Relaxed crystal structures

Cs2NaYF6 (Fm-3m), relaxed in r2SCAN+rVV10:
{"group": "Fm-3m", "cell": {"a": 8.95}, "sites": [["Cs", "8c", 0.25, 0.25, 0.25], ["Na", "4b", 0.5, 0.5, 0.5], ["Y", "4a", 0, 0, 0], ["F", "24e", 0.2426, 0, 0]]}

Cs2NaLuF6 (Fm-3m), relaxed in r2SCAN+rVV10:
{"group": "Fm-3m", "cell": {"a": 8.891}, "sites": [["Cs", "8c", 0.25, 0.25, 0.25], ["Na", "4b", 0.5, 0.5, 0.5], ["Lu", "4a", 0, 0, 0], ["F", "24e", 0.2399, 0, 0]]}

Cs2NaTlF6 (Fm-3m), relaxed in r2SCAN+rVV10:
{"group": "Fm-3m", "cell": {"a": 8.912}, "sites": [["Cs", "8c", 0.25, 0.25, 0.25], ["Na", "4b", 0.5, 0.5, 0.5], ["Tl", "4a", 0, 0, 0], ["F", "24e", 0.2438, 0, 0]]}

NaLiBa2F6 (Fm-3m), relaxed in r2SCAN+rVV10:
{"group": "Fm-3m", "cell": {"a": 8.11}, "sites": [["Ba", "8c", 0.25, 0.25, 0.25], ["Na", "4b", 0.5, 0.5, 0.5], ["Li", "4a", 0, 0, 0], ["F", "24e", 0.2395, 0, 0]]}

NaBa2IO6 (Fm-3m), relaxed in r2SCAN+rVV10:
{"group": "Fm-3m", "cell": {"a": 8.301}, "sites": [["Ba", "8c", 0.25, 0.25, 0.25], ["Na", "4b", 0.5, 0.5, 0.5], ["I", "4a", 0, 0, 0], ["O", "24e", 0.2266, 0, 0]]}

NaTaO3 (Fd-3m), relaxed in r2SCAN+rVV10:
{"group": "Fd-3m", "origin": 2, "cell": {"a": 10.378}, "sites": [["Na", "16d", 0.5, 0.5, 0.5], ["Ta", "16c", 0, 0, 0], ["O", "48f", 0.32, 0.125, 0.125]]}

NaLa2TaO6 (P21/c), relaxed in r2SCAN+rVV10:
{"group": "P2_1/n", "cell": {"a": 5.674, "b": 5.948, "c": 8.115, "beta": 90.82}, "sites": [["La", "4e", 0.4844, 0.0586, 0.2537], ["Na", "2a", 0, 0, 0], ["Ta", "2d", 0.5, 0.5, 0], ["O", "4e", 0.2137, 0.3239, 0.0509], ["O", "4e", 0.6143, 0.4509, 0.23], ["O", "4e", 0.3299, 0.779, 0.0669]]}

NaLaHf2O6 (Fm-3m), relaxed in r2SCAN+rVV10:
{"group": "Fm-3m", "cell": {"a": 8.16}, "sites": [["La", "4a", 0, 0, 0], ["Na", "4b", 0.5, 0.5, 0.5], ["Hf", "8c", 0.25, 0.25, 0.25], ["O", "24d", 0, 0.25, 0.25]]}

NaBa2ReO6 (Fm-3m), relaxed in r2SCAN+rVV10:
{"group": "Fm-3m", "cell": {"a": 8.254}, "sites": [["Ba", "8c", 0.25, 0.25, 0.25], ["Na", "4b", 0.5, 0.5, 0.5], ["Re", "4a", 0, 0, 0], ["O", "24e", 0.227, 0, 0]]}
